Cubic TiNbTa4 from first principles

TiNbTa4 was derived from HfNbCr4 (F-43m; itself a constructed crystal) by replacing Hf by Ti, then replacing Cr by Ta.

Method
Structure relaxed by r2SCAN in our DFT code. Relaxed separately: the hybrid HSE06 (our DFT code) and PBEsol (our DFT code).

Computing times, on virtual CPUs of a shared AMD EPYC server
Method | k-points | One run
r2SCAN (our DFT code) | 10×10×10 | 48 s on 1 CPU
PBEsol (our DFT code) | 10×10×10 | 30 s on 1 CPU
TPSS (VASP) | 10×10×10 | not given
MS1 (VASP) | 10×10×10 | not given
HSE06 (our DFT code) | 8×8×8 | 42 s on 8 CPUs
RPA@r2SCAN (VASP) | n/a | not given
One run is the wall time to compute the 6-atom cell from scratch, at fixed geometry with those k-points, plus any analysis of its bands, orbitals and charges, which differs between methods. The RPA's time for a cell covers about twenty starts of its program, on the primitive cell and several k-meshes, which count as one run.

HSE06 tends to make a metal's bands too wide and its moments too large, so a GGA is often nearer to measurement. The density of states is a broadened average over interpolated bands, and can be 20% or more from the value at the Fermi level itself.

Structure
The crystal is cubic (F-43m). Its primitive cell in JSON:
{"lattice_angstrom": [[-3.8305, -2.7086, -2.7086], [0.0, -5.4171, 0.0], [-3.8305, -2.7086, 2.7086]], "species": ["Ta", "Ta", "Ta", "Ta", "Nb", "Ti"], "fractional": [[0.3749, 0.8752, 0.3749], [0.3749, 0.3749, 0.8752], [0.3749, 0.3749, 0.3749], [0.8752, 0.3749, 0.3749], [0.75, 0.75, 0.75], [0.0, 0.0, 0.0]]}

Stability
At 0 K, r2SCAN finds no imaginary vibration at the zone centre, though HSE06 finds it unstable, with imaginary vibration at the zone centre (down to 93i cm⁻¹). In r2SCAN it is unstable against its elements. The RPA's numerical error is about 5 meV per atom in a crystal with a clear gap and 15 in one without, or at times three times that, so it doesn't resolve smaller differences. In RPA@r2SCAN (VASP), at the r2SCAN geometry, this crystal's formation energy from the elements is 0.224 eV/atom.

Properties
Property | Method and value
Formation energy (eV/atom) | r2SCAN gives 0.220, HSE06 gives 0.234, PBEsol gives 0.224
Volume per atom (Å³) | r2SCAN gives 18.73, HSE06 gives 18.64, PBEsol gives 18.36
Bulk modulus (GPa) | PBEsol gives 179
Density of states at E_F (states/eV per atom) | r2SCAN gives 1.66, HSE06 gives 1.44, PBEsol gives 1.60
Shear modulus (GPa) | PBEsol gives 46

It has no band gap in r2SCAN, and the states at the Fermi level are mainly Ta d and Ti d. It has none in HSE06 either.